Relaxed structures from a DFT study of (3-dimethylaminopropyl)dimethylindium adsorbed on bare Cu(111)

They can include metastable forms and reference structures, such as a clean host or a free molecule. Learned potentials proposed many of the starting structures, and made any amorphous part.

A slab (C7Cu64H18InN), relaxed in vdW-DF2 with the first 32 atoms held:
91
Lattice="10.6168 0 0 -5.3084 9.1944 0 0 0 28.4661" pbc="T T F"
Cu 0 1.533 5.271
Cu 2.655 1.533 5.271
Cu 5.308 1.533 5.271
Cu 7.963 1.533 5.271
Cu -1.327 3.831 5.271
Cu 1.327 3.831 5.271
Cu 3.981 3.831 5.271
Cu 6.636 3.831 5.271
Cu -2.655 6.13 5.271
Cu 0 6.13 5.271
Cu 2.655 6.13 5.271
Cu 5.308 6.13 5.271
Cu -3.981 8.428 5.271
Cu -1.327 8.428 5.271
Cu 1.327 8.428 5.271
Cu 3.981 8.428 5.271
Cu 1.327 0.766 7.439
Cu 3.981 0.766 7.439
Cu 6.636 0.766 7.439
Cu 9.289 0.766 7.439
Cu 0 3.065 7.439
Cu 2.655 3.065 7.439
Cu 5.308 3.065 7.439
Cu 7.963 3.065 7.439
Cu -1.327 5.363 7.439
Cu 1.327 5.363 7.439
Cu 3.981 5.363 7.439
Cu 6.636 5.363 7.439
Cu -2.655 7.662 7.439
Cu 0 7.662 7.439
Cu 2.655 7.662 7.439
Cu 5.308 7.662 7.439
Cu 2.627 0.011 9.577
Cu 5.278 0.021 9.586
Cu 7.946 0.008 9.574
Cu 10.595 0.001 9.579
Cu -1.351 2.345 9.626
Cu 1.309 2.306 9.569
Cu 3.959 2.313 9.552
Cu 6.601 2.315 9.581
Cu -0.052 4.604 9.614
Cu 2.652 4.608 9.578
Cu 5.28 4.641 9.629
Cu 7.951 4.603 9.618
Cu -1.361 6.913 9.573
Cu 1.308 6.906 9.569
Cu 3.99 6.897 9.611
Cu 6.583 6.89 9.617
Cu -0.014 1.531 11.711
Cu 2.611 1.527 11.744
Cu 5.276 1.546 11.75
Cu 7.932 1.53 11.703
Cu 1.306 3.85 11.672
Cu 3.956 3.805 11.747
Cu 6.63 3.824 11.704
Cu -2.661 6.145 11.705
Cu 2.619 6.142 11.69
Cu -0.021 6.173 11.706
Cu -1.357 8.435 11.741
Cu 1.305 8.441 11.724
Cu -3.997 8.452 11.724
Cu 3.952 8.462 11.719
Cu -1.312 3.841 12.025
Cu 5.28 6.139 12.057
H 1.387 4.485 13.989
C 5.199 6.207 14.098
In 3.767 2.096 14.167
H 4.169 6.349 14.425
H 5.818 7.036 14.444
H 7.329 3.233 14.505
H 5.586 5.264 14.488
H 8.464 1.875 14.571
H 0.226 2.294 14.643
N -1.242 3.795 14.554
H -2.522 5.471 14.695
H -0.803 5.875 14.713
H 6.029 0.504 14.822
C 8.263 2.881 14.943
C 1.267 4.158 15.033
C 0.033 3.249 15.143
C -1.545 5.161 15.067
C 5.167 0.816 15.41
C 2.548 3.474 15.537
H 1.095 5.074 15.61
H -0.704 9.13 15.728
H 3.305 4.221 15.793
H 8.151 2.837 16.038
H -0.143 3.029 16.21
H -1.565 5.177 16.168
H 5.485 1.382 16.288
H 2.361 2.876 16.435
